Relaxed structures from a DFT study of these cases:
- WF6 adsorbed on a full inhibitor layer of acetic acid (bound by AcOH + OH* → C2H3O2* + H2O; 5.4 per nm²) on amorphous Al2O3 with 7.2 OH per nm²
- the reaction [C2H3O2]* + WF6 → F* + [C2H3O2]WF5* at a full inhibitor layer of acetic acid (bound by AcOH + OH* → C2H3O2* + H2O; 5.4 per nm²) on amorphous Al2O3 with 7.2 OH per nm²
- the reaction WF6 → WF5* + F* at a full inhibitor layer of acetic acid (bound by AcOH + OH* → C2H3O2* + H2O; 5.4 per nm²) on amorphous Al2O3 with 7.2 OH per nm²
- the reaction O-H* + WF6 → O-WF5* + HF at a full inhibitor layer of acetic acid (bound by AcOH + OH* → C2H3O2* + H2O; 5.4 per nm²) on amorphous Al2O3 with 7.2 OH per nm²
- WF6 adsorbed on a full inhibitor layer of acetic acid (bound by AcOH + OH* → C2H3O2* + H2O; 5.4 per nm²), less one molecule per cell, on amorphous Al2O3 with 7.2 OH per nm²
- the reaction [C2H3O2]* + WF6 → F* + [C2H3O2]WF5* at a full inhibitor layer of acetic acid (bound by AcOH + OH* → C2H3O2* + H2O; 5.4 per nm²), less one molecule per cell, on amorphous Al2O3 with 7.2 OH per nm²
- the reaction O-H* + WF6 → O-WF5* + HF at a full inhibitor layer of acetic acid (bound by AcOH + OH* → C2H3O2* + H2O; 5.4 per nm²), less one molecule per cell, on amorphous Al2O3 with 7.2 OH per nm²
- the reaction WF6 → WF5* + F* at a full inhibitor layer of acetic acid (bound by AcOH + OH* → C2H3O2* + H2O; 5.4 per nm²), less one molecule per cell, on amorphous Al2O3 with 7.2 OH per nm²

They can include metastable forms and reference structures, such as a clean host or a free molecule. Learned potentials proposed many of the starting structures, and made any amorphous part.

A slab (Al36C12F6H26O67W), relaxed in r2SCAN+rVV10 with the first 52 atoms held:
148
Lattice="10.3634 0 0 -0.0736 10.699 0 0 0 30" pbc="T T F"
H 0.559 4.656 6
H 9.607 0.713 6.199
H 5.632 10.403 6.731
O 0.467 5.129 6.829
O 9.748 10.666 6.761
H 9.216 6.821 7.071
O 5.081 10.394 7.52
H 5.85 3.325 7.611
H 1.074 0.032 7.696
O 8.667 6.339 7.703
O 9.895 2.857 7.856
O 7.309 9.059 7.923
O 7.394 1.112 8.008
O 5.21 2.731 8.013
O 2.407 3.369 8.13
Al 9.449 4.684 8.081
Al 1.776 5.05 8.104
O 2.843 6.349 8.106
Al 8.641 10.293 8.097
O 1.708 0.529 8.281
Al 1.059 2.227 8.485
Al 5.694 1.061 8.626
O 7.882 4.029 8.639
O 9.609 8.793 8.656
Al 8.473 2.212 8.85
Al 5.698 9.097 8.78
Al 8.071 7.672 8.858
O 3.776 9.044 9.201
Al 3.864 3.176 9.336
O 0.419 4.942 9.326
O 9.387 0.712 9.424
Al 3.141 7.388 9.432
O 4.031 1.361 9.509
O 6.329 7.542 9.528
Al 2.936 10.63 9.5
O 5.972 10.427 9.972
Al 6.879 4.149 10.114
O 0.801 2.328 10.245
O 5.134 4.168 10.174
Al 10.305 8.272 10.16
O 1.593 7.613 10.329
O 9.011 7.104 10.36
O 7.605 2.534 10.503
O 2.728 4.054 10.619
Al 0.226 0.58 10.739
O 4.096 6.629 10.674
Al 0.954 4.024 10.781
O 1.936 10.629 10.955
O 7.274 5.504 11.122
Al 5.875 6.843 11.183
O 9.971 9.604 11.252
Al 4.009 4.947 11.604
Al 5.898 10.157 11.624
Al 8.891 5.901 11.666
O 10.046 4.53 11.912
Al 8.082 1.901 12.086
Al 2.014 7.336 12.12
O 6.406 8.501 12.108
O 9.748 1.293 12.239
O 6.921 0.64 12.526
O 2.445 5.677 12.561
O 5.28 5.942 12.632
O 4.467 10.638 12.572
Al 2.582 10.494 12.679
O 4.45 3.609 12.847
O 0.357 7.522 12.778
Al 10.083 9.167 12.937
O 2.905 8.633 13.021
O 7.724 3.262 13.151
O 2.357 1.51 13.308
O 8.602 5.943 13.409
O 0.895 10.28 13.555
Al 0.472 1.302 13.715
Al 6.065 3.569 13.678
Al 9.486 4.321 13.788
Al 6.944 8.606 13.831
Al 5.658 0.49 13.925
O 8.718 8.597 13.934
Al 3.576 2.533 14.078
O 0.145 2.928 14.265
Al 2.142 5.395 14.288
Al 5.075 6.186 14.34
Al 9.699 6.972 14.421
O 5.367 2.098 14.48
O 0.443 5.546 14.616
O 5.487 7.894 14.569
Al 3.671 8.386 14.657
O 6.795 10.154 14.747
O 3.404 6.554 14.838
O 6.1 4.876 14.931
O 2.868 3.914 14.955
O 4.155 10.281 15.069
O 9.511 0.919 15.28
O 8.696 4.039 15.504
O 0.41 8.082 15.486
O 3.324 1.452 15.85
O 8.403 6.7 15.848
Al 8.109 10.639 15.809
Al 9.706 2.629 15.917
H 2.754 3.865 15.968
Al 7.498 5.17 15.999
O 2.467 8.666 15.998
C 3.781 0.334 16.075
H 8.201 7.51 16.343
C 1.37 8.093 16.287
O 0.806 2.861 16.904
O 8.364 9.207 16.91
O 7.19 0.868 17.006
O 5.597 6.625 17.123
O 8.663 2.442 17.519
O 2.496 4.157 17.466
H 4.261 9.533 17.517
C 3.888 10.552 17.472
C 1.275 7.443 17.623
C 1.364 3.701 17.701
O 6.904 4.927 17.679
H 2.049 6.671 17.673
C 7.621 1.809 17.768
H 0.298 6.991 17.777
H 4.683 0.529 17.935
C 5.899 5.735 17.921
H 2.95 10.648 18.017
C 8.632 9.218 18.173
H 1.487 8.173 18.406
H 8.411 7.131 18.497
H 5.817 2.451 18.653
H 9.962 4.37 18.703
O 9.276 10.174 18.652
H 6.998 8.104 18.843
C 0.627 4.096 18.947
H 4.293 4.849 18.938
C 6.807 2.12 18.977
C 8.085 8.069 18.952
C 5.138 5.5 19.186
F 1.236 0.012 19.379
H 1.138 4.907 19.459
H 6.686 1.213 19.571
H 7.279 2.898 19.565
H 0.56 3.229 19.606
H 4.728 6.438 19.556
H 5.75 5.016 19.944
H 8.361 8.092 19.996
F 9.428 1.459 20.115
F 0.169 8.756 20.368
W 10.16 10.571 20.645
F 8.369 10.162 21.009
F 0.995 1.118 21.452
F 10.287 9.985 22.397

A slab (Al36C12F6H26O67W), relaxed in r2SCAN+rVV10 with the first 52 atoms held:
148
Lattice="10.3634 0 0 -0.0736 10.699 0 0 0 30" pbc="T T F"
H 0.559 4.656 6
H 9.607 0.713 6.199
H 5.632 10.403 6.731
O 0.467 5.129 6.829
O 9.748 10.666 6.761
H 9.216 6.821 7.071
O 5.081 10.394 7.52
H 5.85 3.325 7.611
H 1.074 0.032 7.696
O 8.667 6.339 7.703
O 9.895 2.857 7.856
O 7.309 9.059 7.923
O 7.394 1.112 8.008
O 5.21 2.731 8.013
O 2.407 3.369 8.13
Al 9.449 4.684 8.081
Al 1.776 5.05 8.104
O 2.843 6.349 8.106
Al 8.641 10.293 8.097
O 1.708 0.529 8.281
Al 1.059 2.227 8.485
Al 5.694 1.061 8.626
O 7.882 4.029 8.639
O 9.609 8.793 8.656
Al 8.473 2.212 8.85
Al 5.698 9.097 8.78
Al 8.071 7.672 8.858
O 3.776 9.044 9.201
Al 3.864 3.176 9.336
O 0.419 4.942 9.326
O 9.387 0.712 9.424
Al 3.141 7.388 9.432
O 4.031 1.361 9.509
O 6.329 7.542 9.528
Al 2.936 10.63 9.5
O 5.972 10.427 9.972
Al 6.879 4.149 10.114
O 0.801 2.328 10.245
O 5.134 4.168 10.174
Al 10.305 8.272 10.16
O 1.593 7.613 10.329
O 9.011 7.104 10.36
O 7.605 2.534 10.503
O 2.728 4.054 10.619
Al 0.226 0.58 10.739
O 4.096 6.629 10.674
Al 0.954 4.024 10.781
O 1.936 10.629 10.955
O 7.274 5.504 11.122
Al 5.875 6.843 11.183
O 9.971 9.604 11.252
Al 4.009 4.947 11.604
Al 5.894 10.149 11.624
Al 8.89 5.905 11.668
O 10.037 4.527 11.906
Al 8.075 1.896 12.084
Al 2.005 7.334 12.118
O 6.406 8.499 12.121
O 9.739 1.284 12.235
O 6.908 0.641 12.524
O 2.437 5.675 12.542
O 5.283 5.942 12.627
O 4.462 10.621 12.576
Al 2.577 10.475 12.685
O 0.344 7.511 12.766
O 4.428 3.638 12.892
Al 10.075 9.155 12.933
O 2.898 8.614 13.041
O 7.71 3.248 13.155
O 2.353 1.487 13.309
O 8.592 5.938 13.411
O 0.891 10.262 13.545
Al 0.456 1.279 13.715
Al 6.06 3.554 13.702
Al 9.48 4.315 13.778
Al 5.654 0.481 13.925
Al 6.942 8.611 13.851
O 8.716 8.595 13.94
Al 3.554 2.525 14.067
O 0.158 2.927 14.232
Al 2.135 5.384 14.262
Al 5.096 6.174 14.336
Al 9.686 6.963 14.431
O 5.33 2.082 14.484
O 0.438 5.538 14.595
O 5.49 7.883 14.59
Al 3.671 8.358 14.674
O 3.418 6.508 14.823
O 6.801 10.172 14.758
O 2.727 3.847 14.944
O 6.114 4.866 14.938
O 4.133 10.253 15.073
O 9.564 0.921 15.265
O 8.705 4.015 15.501
O 0.437 8.066 15.472
H 2.1 3.544 15.661
Al 8.156 10.632 15.803
O 3.288 1.408 15.884
Al 9.774 2.644 15.903
O 8.416 6.69 15.861
Al 7.516 5.156 16.014
C 3.804 0.313 16.093
O 2.492 8.573 16.061
C 1.398 7.952 16.267
H 8.233 7.509 16.359
O 0.961 3.048 16.741
O 8.356 9.196 16.869
O 7.304 0.976 16.973
H 1.079 6.05 17.102
O 5.659 6.549 17.161
C 1.282 7.064 17.46
C 4.099 10.575 17.466
H 5.23 0.146 17.57
O 8.882 2.422 17.565
H 4.009 9.5 17.596
O 6.944 4.83 17.688
C 7.819 1.809 17.801
C 1.561 3.084 17.919
C 5.952 5.647 17.951
H 2.195 7.058 18.049
O 2.452 3.884 18.139
H 0.424 7.361 18.064
H 3.594 0.426 18.204
C 8.593 9.285 18.171
H 0.767 1.161 18.51
H 8.463 7.185 18.62
O 9.172 10.23 18.675
H 6.969 8.078 18.802
H 6.057 2.295 18.863
C 1.105 2.095 18.954
H 4.366 4.739 18.993
C 8.047 8.134 18.968
F 1.594 9.611 19.008
C 7.092 2.029 19.082
C 5.204 5.408 19.22
H 0.25 2.514 19.488
H 7.093 1.091 19.642
H 4.785 6.341 19.591
H 1.911 1.936 19.668
H 7.563 2.817 19.66
H 5.837 4.938 19.971
H 8.267 8.265 20.023
F 3.009 8.026 20.484
F 0.415 8.043 20.712
W 1.735 9.32 20.813
F 3.078 10.581 20.898
F 0.497 10.615 21.193
F 1.926 8.985 22.613

A slab (Al36C12H26O67), relaxed in r2SCAN+rVV10 with the first 52 atoms held:
141
Lattice="10.3634 0 0 -0.0736 10.699 0 0 0 27.5" pbc="T T F"
H 0.559 4.656 6
H 9.607 0.713 6.199
H 5.632 10.403 6.731
O 0.467 5.129 6.829
O 9.748 10.666 6.761
H 9.216 6.821 7.071
O 5.081 10.394 7.52
H 5.85 3.325 7.611
H 1.074 0.032 7.696
O 8.667 6.339 7.703
O 9.895 2.857 7.856
O 7.309 9.059 7.923
O 7.394 1.112 8.008
O 5.21 2.731 8.013
O 2.407 3.369 8.13
Al 9.449 4.684 8.081
Al 1.776 5.05 8.104
O 2.843 6.349 8.106
Al 8.641 10.293 8.097
O 1.708 0.529 8.281
Al 1.059 2.227 8.485
Al 5.694 1.061 8.626
O 7.882 4.029 8.639
O 9.609 8.793 8.656
Al 8.473 2.212 8.85
Al 5.698 9.097 8.78
Al 8.071 7.672 8.858
O 3.776 9.044 9.201
Al 3.864 3.176 9.336
O 0.419 4.942 9.326
O 9.387 0.712 9.424
Al 3.141 7.388 9.432
O 4.031 1.361 9.509
O 6.329 7.542 9.528
Al 2.936 10.63 9.5
O 5.972 10.427 9.972
Al 6.879 4.149 10.114
O 0.801 2.328 10.245
O 5.134 4.168 10.174
Al 10.305 8.272 10.16
O 1.593 7.613 10.329
O 9.011 7.104 10.36
O 7.605 2.534 10.503
O 2.728 4.054 10.619
Al 0.226 0.58 10.739
O 4.096 6.629 10.674
Al 0.954 4.024 10.781
O 1.936 10.629 10.955
O 7.274 5.504 11.122
Al 5.875 6.843 11.183
O 9.971 9.604 11.252
Al 4.009 4.947 11.604
Al 5.894 10.156 11.625
Al 8.893 5.903 11.667
O 10.044 4.53 11.911
Al 8.08 1.902 12.085
Al 2.012 7.333 12.12
O 6.4 8.5 12.111
O 9.745 1.292 12.235
O 6.915 0.646 12.52
O 2.448 5.676 12.564
O 5.281 5.94 12.631
O 4.465 10.633 12.582
Al 2.578 10.492 12.681
O 0.349 7.512 12.765
O 4.448 3.614 12.856
Al 10.08 9.159 12.934
O 2.899 8.628 13.034
O 7.724 3.263 13.154
O 2.355 1.506 13.314
O 8.597 5.936 13.411
O 0.892 10.274 13.55
Al 0.46 1.294 13.715
Al 6.066 3.573 13.688
Al 9.479 4.315 13.785
Al 6.941 8.606 13.835
Al 5.666 0.494 13.924
O 8.715 8.588 13.926
Al 3.575 2.531 14.079
O 0.143 2.927 14.254
Al 2.14 5.394 14.289
Al 5.075 6.185 14.336
Al 9.694 6.965 14.42
O 5.366 2.099 14.483
O 0.442 5.541 14.616
O 5.484 7.89 14.576
Al 3.67 8.381 14.666
O 6.794 10.155 14.739
O 3.405 6.548 14.845
O 6.103 4.884 14.941
O 2.869 3.914 14.963
O 4.151 10.277 15.091
O 9.508 0.913 15.257
O 0.445 8.082 15.438
O 8.695 4.032 15.51
Al 8.121 10.61 15.81
O 3.326 1.46 15.85
Al 9.705 2.616 15.903
O 8.43 6.7 15.862
H 2.756 3.859 15.965
Al 7.51 5.181 16.005
O 2.484 8.644 16.039
C 3.771 0.337 16.081
H 8.242 7.528 16.349
C 1.366 8.088 16.28
O 0.826 2.869 16.864
O 8.37 9.172 16.863
O 7.199 0.883 16.986
O 5.672 6.64 17.167
O 8.715 2.41 17.531
O 2.477 4.168 17.522
C 3.847 10.568 17.49
C 1.19 7.455 17.621
H 4.226 9.555 17.558
C 1.341 3.698 17.696
O 6.935 4.9 17.692
H 0.26 6.895 17.661
C 7.676 1.77 17.778
H 2.038 6.792 17.806
C 5.954 5.73 17.948
H 4.621 0.56 17.963
H 2.89 10.66 18.003
C 8.725 9.304 18.135
H 1.194 8.234 18.388
H 9.948 4.52 18.587
H 8.517 7.196 18.558
O 9.312 10.282 18.557
H 5.931 2.414 18.774
C 0.53 4.076 18.907
H 4.32 4.862 18.937
C 6.919 2.032 19.037
C 8.288 8.161 19.011
H 7.201 8.209 19.109
C 5.179 5.486 19.205
H 0.266 3.173 19.458
H 1.081 4.768 19.539
H 6.789 1.094 19.579
H 7.436 2.764 19.648
H 4.792 6.426 19.593
H 5.776 4.969 19.954
H 8.75 8.24 19.992

A slab (Al36C12F5H25O67W), relaxed in r2SCAN+rVV10 with the first 52 atoms held:
146
Lattice="10.3634 0 0 -0.0736 10.699 0 0 0 30" pbc="T T F"
H 0.559 4.656 6
H 9.607 0.713 6.199
H 5.632 10.403 6.731
O 0.467 5.129 6.829
O 9.748 10.666 6.761
H 9.216 6.821 7.071
O 5.081 10.394 7.52
H 5.85 3.325 7.611
H 1.074 0.032 7.696
O 8.667 6.339 7.703
O 9.895 2.857 7.856
O 7.309 9.059 7.923
O 7.394 1.112 8.008
O 5.21 2.731 8.013
O 2.407 3.369 8.13
Al 9.449 4.684 8.081
Al 1.776 5.05 8.104
O 2.843 6.349 8.106
Al 8.641 10.293 8.097
O 1.708 0.529 8.281
Al 1.059 2.227 8.485
Al 5.694 1.061 8.626
O 7.882 4.029 8.639
O 9.609 8.793 8.656
Al 8.473 2.212 8.85
Al 5.698 9.097 8.78
Al 8.071 7.672 8.858
O 3.776 9.044 9.201
Al 3.864 3.176 9.336
O 0.419 4.942 9.326
O 9.387 0.712 9.424
Al 3.141 7.388 9.432
O 4.031 1.361 9.509
O 6.329 7.542 9.528
Al 2.936 10.63 9.5
O 5.972 10.427 9.972
Al 6.879 4.149 10.114
O 0.801 2.328 10.245
O 5.134 4.168 10.174
Al 10.305 8.272 10.16
O 1.593 7.613 10.329
O 9.011 7.104 10.36
O 7.605 2.534 10.503
O 2.728 4.054 10.619
Al 0.226 0.58 10.739
O 4.096 6.629 10.674
Al 0.954 4.024 10.781
O 1.936 10.629 10.955
O 7.274 5.504 11.122
Al 5.875 6.843 11.183
O 9.971 9.604 11.252
Al 4.009 4.947 11.604
Al 5.893 10.167 11.632
Al 8.869 5.896 11.664
O 10.025 4.554 11.904
Al 8.078 1.912 12.093
Al 2.102 7.358 12.113
O 6.406 8.5 12.092
O 9.738 1.285 12.224
O 6.922 0.65 12.531
O 2.47 5.682 12.548
O 5.306 5.909 12.615
O 4.47 10.651 12.606
Al 2.586 10.489 12.692
O 0.449 7.61 12.801
O 4.461 3.605 12.853
Al 10.077 9.237 12.935
O 2.973 8.624 13.04
O 2.327 1.54 13.225
O 7.719 3.286 13.151
O 8.604 6.007 13.45
O 0.906 10.3 13.571
Al 0.453 1.33 13.706
Al 6.06 3.54 13.723
Al 9.433 4.33 13.816
Al 6.952 8.57 13.815
Al 5.668 0.474 13.944
O 8.74 8.574 13.914
Al 3.561 2.506 14.046
O 0.118 2.964 14.237
Al 9.88 6.997 14.229
Al 2.179 5.337 14.269
Al 5.11 6.134 14.316
O 5.351 2.069 14.49
O 0.472 5.521 14.518
O 5.529 7.824 14.552
O 6.777 10.104 14.723
O 3.446 6.478 14.843
Al 3.646 8.316 14.768
O 2.882 3.879 14.957
O 6.08 4.82 15.017
O 9.487 0.959 15.148
O 4.045 10.178 15.174
O 8.634 4.054 15.532
O 2.02 8.511 15.639
O 3.208 1.432 15.68
Al 8.133 10.634 15.729
O -0.003 7.681 15.84
Al 9.696 2.631 15.902
C 3.539 0.302 16.041
H 2.82 3.784 15.984
Al 7.335 4.914 16.339
C 1.173 7.844 16.292
O 7.177 1.012 16.777
O 0.806 2.985 16.792
F 4.309 7.99 16.811
O 6.622 6.601 16.883
O 8.527 9.4 16.915
H 2.268 6.413 17.362
O 2.767 3.655 17.499
C 3.238 10.636 17.462
O 8.846 2.204 17.601
C 1.529 7.192 17.582
H 2.206 10.29 17.577
C 1.666 3.135 17.726
C 7.792 1.542 17.765
H 3.918 9.877 17.822
O 0.04 10.205 17.828
O 6.828 4.106 17.937
O 8.617 5.334 17.889
C 9.438 9.454 17.86
H 3.412 0.853 18.043
H 0.657 6.729 18.034
F 4.485 5.749 18.125
W 5.514 7.278 18.101
F 6.195 8.999 18.173
H 2.011 7.896 18.26
C 7.84 4.616 18.565
H 8.925 7.531 18.655
C 9.179 8.528 19.015
C 7.226 1.301 19.122
H 0.842 1.682 19.054
C 1.297 2.672 19.105
H 6.879 0.271 19.179
H 6.355 1.949 19.24
F 4.253 7.889 19.392
H 0.545 3.361 19.496
F 6.553 6.763 19.544
H 8.318 8.898 19.574
H 10.044 8.494 19.672
H 2.164 2.681 19.761
H 7.951 1.513 19.901
C 8.059 4.366 20.014
H 8.775 3.548 20.112
H 7.132 4.091 20.51
H 8.491 5.254 20.47

A slab (Al36C12F6H26O67W), relaxed in r2SCAN+rVV10 with the first 52 atoms held:
148
Lattice="10.3634 0 0 -0.0736 10.699 0 0 0 30" pbc="T T F"
H 0.559 4.656 6
H 9.607 0.713 6.199
H 5.632 10.403 6.731
O 0.467 5.129 6.829
O 9.748 10.666 6.761
H 9.216 6.821 7.071
O 5.081 10.394 7.52
H 5.85 3.325 7.611
H 1.074 0.032 7.696
O 8.667 6.339 7.703
O 9.895 2.857 7.856
O 7.309 9.059 7.923
O 7.394 1.112 8.008
O 5.21 2.731 8.013
O 2.407 3.369 8.13
Al 9.449 4.684 8.081
Al 1.776 5.05 8.104
O 2.843 6.349 8.106
Al 8.641 10.293 8.097
O 1.708 0.529 8.281
Al 1.059 2.227 8.485
Al 5.694 1.061 8.626
O 7.882 4.029 8.639
O 9.609 8.793 8.656
Al 8.473 2.212 8.85
Al 5.698 9.097 8.78
Al 8.071 7.672 8.858
O 3.776 9.044 9.201
Al 3.864 3.176 9.336
O 0.419 4.942 9.326
O 9.387 0.712 9.424
Al 3.141 7.388 9.432
O 4.031 1.361 9.509
O 6.329 7.542 9.528
Al 2.936 10.63 9.5
O 5.972 10.427 9.972
Al 6.879 4.149 10.114
O 0.801 2.328 10.245
O 5.134 4.168 10.174
Al 10.305 8.272 10.16
O 1.593 7.613 10.329
O 9.011 7.104 10.36
O 7.605 2.534 10.503
O 2.728 4.054 10.619
Al 0.226 0.58 10.739
O 4.096 6.629 10.674
Al 0.954 4.024 10.781
O 1.936 10.629 10.955
O 7.274 5.504 11.122
Al 5.875 6.843 11.183
O 9.971 9.604 11.252
Al 4.009 4.947 11.604
Al 5.905 10.161 11.631
Al 8.873 5.893 11.663
O 10.031 4.553 11.906
Al 8.085 1.905 12.092
Al 2.109 7.357 12.108
O 6.423 8.495 12.094
O 9.747 1.286 12.222
O 6.942 0.629 12.54
O 2.474 5.684 12.559
O 5.297 5.92 12.602
O 4.481 10.649 12.597
Al 2.593 10.495 12.693
O 0.467 7.617 12.814
O 4.443 3.613 12.864
Al 10.081 9.237 12.938
O 2.987 8.629 13.02
O 7.725 3.283 13.142
O 2.338 1.535 13.255
O 8.628 6.014 13.447
O 0.907 10.302 13.574
Al 0.45 1.33 13.711
Al 6.06 3.538 13.702
Al 9.424 4.331 13.825
Al 6.973 8.56 13.813
Al 5.677 0.455 13.948
O 8.761 8.563 13.941
Al 3.569 2.508 14.069
O 0.109 2.961 14.244
Al 9.906 6.997 14.242
Al 2.194 5.344 14.282
Al 5.127 6.134 14.305
O 5.359 2.06 14.469
O 0.488 5.522 14.543
O 5.543 7.823 14.555
Al 3.667 8.32 14.726
O 6.792 10.081 14.742
O 6.107 4.833 14.941
O 3.467 6.484 14.853
O 2.867 3.871 14.988
O 9.422 0.962 15.121
O 4.084 10.184 15.146
O 8.631 4.055 15.535
O 2.048 8.507 15.601
O 3.264 1.425 15.74
Al 8.105 10.649 15.777
Al 9.645 2.605 15.89
O 0.025 7.672 15.892
H 2.748 3.779 15.998
C 3.67 0.313 16.07
C 1.203 7.913 16.319
Al 7.244 4.746 16.375
O 7.049 0.945 16.81
O 0.764 2.769 16.807
F 4.441 8.02 16.916
O 6.618 6.449 16.963
O 8.723 9.608 17.068
F 6.343 3.75 17.374
H 1.906 6.35 17.521
O 0.482 10.198 17.497
C 3.64 10.645 17.507
O 8.706 2.202 17.555
O 2.6 3.692 17.574
C 7.586 1.654 17.728
C 1.583 7.391 17.661
H 8.659 7.465 17.686
H 2.907 9.87 17.719
C 1.575 3.028 17.762
H 4.633 10.273 17.754
O 8.551 5.086 17.89
C 9.72 9.942 17.881
H 3.478 0.831 18.091
F 4.321 5.696 18.054
H 2.409 7.94 18.093
W 5.495 7.097 18.19
H 0.734 7.402 18.333
F 6.412 8.7 18.436
O 8.929 7.186 18.583
C 8.934 5.878 18.738
H 5.854 1.985 18.878
H 1.311 1.359 19.023
C 6.893 1.711 19.046
C 1.25 2.447 19.108
C 9.367 9.995 19.347
H 0.215 2.678 19.363
H 6.917 0.715 19.493
F 4.29 7.78 19.496
H 9.423 0.349 19.638
F 6.399 6.31 19.61
H 8.403 9.543 19.56
H 7.364 2.436 19.705
H 1.936 2.808 19.871
H 0.224 5.4 19.949
H 10.152 9.513 19.929
C 9.498 5.449 20.046
H 9.125 4.461 20.3
H 9.255 6.173 20.822

A slab (Al36C12F6H26O67W), relaxed in r2SCAN+rVV10 with the first 52 atoms held:
148
Lattice="10.3634 0 0 -0.0736 10.699 0 0 0 30" pbc="T T F"
H 0.559 4.656 6
H 9.607 0.713 6.199
H 5.632 10.403 6.731
O 0.467 5.129 6.829
O 9.748 10.666 6.761
H 9.216 6.821 7.071
O 5.081 10.394 7.52
H 5.85 3.325 7.611
H 1.074 0.032 7.696
O 8.667 6.339 7.703
O 9.895 2.857 7.856
O 7.309 9.059 7.923
O 7.394 1.112 8.008
O 5.21 2.731 8.013
O 2.407 3.369 8.13
Al 9.449 4.684 8.081
Al 1.776 5.05 8.104
O 2.843 6.349 8.106
Al 8.641 10.293 8.097
O 1.708 0.529 8.281
Al 1.059 2.227 8.485
Al 5.694 1.061 8.626
O 7.882 4.029 8.639
O 9.609 8.793 8.656
Al 8.473 2.212 8.85
Al 5.698 9.097 8.78
Al 8.071 7.672 8.858
O 3.776 9.044 9.201
Al 3.864 3.176 9.336
O 0.419 4.942 9.326
O 9.387 0.712 9.424
Al 3.141 7.388 9.432
O 4.031 1.361 9.509
O 6.329 7.542 9.528
Al 2.936 10.63 9.5
O 5.972 10.427 9.972
Al 6.879 4.149 10.114
O 0.801 2.328 10.245
O 5.134 4.168 10.174
Al 10.305 8.272 10.16
O 1.593 7.613 10.329
O 9.011 7.104 10.36
O 7.605 2.534 10.503
O 2.728 4.054 10.619
Al 0.226 0.58 10.739
O 4.096 6.629 10.674
Al 0.954 4.024 10.781
O 1.936 10.629 10.955
O 7.274 5.504 11.122
Al 5.875 6.843 11.183
O 9.971 9.604 11.252
Al 4.009 4.947 11.604
Al 5.919 10.146 11.635
Al 8.885 5.886 11.652
O 10.038 4.518 11.907
Al 8.081 1.91 12.09
Al 2.033 7.36 12.122
O 6.41 8.478 12.139
O 9.751 1.297 12.234
O 6.924 0.657 12.516
O 2.431 5.69 12.541
O 5.294 5.935 12.622
O 4.475 10.652 12.562
Al 2.6 10.501 12.669
O 4.436 3.655 12.882
O 0.421 7.569 12.884
Al 10.092 9.194 12.946
O 2.949 8.649 12.992
O 7.725 3.284 13.149
O 2.352 1.53 13.263
O 8.592 5.967 13.381
O 0.912 10.29 13.573
Al 0.481 1.306 13.697
Al 6.069 3.592 13.7
Al 9.47 4.323 13.786
Al 5.66 0.499 13.923
Al 6.962 8.529 13.88
O 8.755 8.623 13.952
Al 3.572 2.539 14.056
O 0.098 2.897 14.304
Al 2.085 5.443 14.267
Al 5.046 6.167 14.313
Al 9.669 6.977 14.437
O 5.376 2.118 14.456
O 0.383 5.515 14.568
O 5.468 7.856 14.628
Al 3.658 8.369 14.649
O 6.768 10.107 14.69
O 3.384 6.543 14.801
O 2.735 3.902 14.892
O 6.067 4.89 14.981
O 4.213 10.403 15.096
O 9.415 0.875 15.269
O 8.663 4.051 15.496
H 2.332 3.667 15.745
O 8.113 6.82 15.683
O 3.274 1.557 15.777
F 2.515 8.806 15.81
Al 8.026 10.582 15.809
Al 9.561 2.562 15.886
O 0.143 7.784 15.948
C 3.724 0.429 16.03
Al 7.49 5.189 16.022
H 8.164 7.496 16.384
O 7.004 0.925 16.843
O 0.638 2.605 17.001
O 1.604 6.522 17.05
C 0.844 7.577 16.951
O 8.154 9.241 16.984
F 4.149 5.097 17.187
C 3.62 10.657 17.441
O 8.493 2.433 17.489
O 1.93 4.223 17.58
H 3.998 9.649 17.552
C 7.429 1.798 17.674
O 6.973 5.116 17.725
F 3.767 7.401 17.7
H 2.671 0.022 17.81
H 0.363 9.459 17.804
C 1.076 3.347 17.92
H 4.295 0.666 18.015
C 0.752 8.495 18.117
C 7.952 9.452 18.285
O 9.029 5.722 18.351
W 2.959 5.857 18.386
H 6.739 7.652 18.354
H 5.841 2.83 18.604
C 7.885 5.388 18.636
H 1.717 8.604 18.61
H 0.056 8.045 18.83
C 6.593 2.081 18.873
C 6.901 8.576 18.903
H 5.961 9.133 18.867
O 8.528 10.323 18.906
H 6.093 1.175 19.206
C 0.627 3.175 19.324
H 0.109 2.226 19.433
F 3.539 4.394 19.426
H 10.302 3.999 19.533
F 1.465 5.946 19.493
H 7.208 2.482 19.671
F 3.74 6.68 19.862
H 7.13 8.385 19.949
H 1.468 3.269 20.009
H 6.346 5.15 20.142
C 7.424 5.272 20.064
H 7.92 4.413 20.521
H 7.753 6.15 20.618
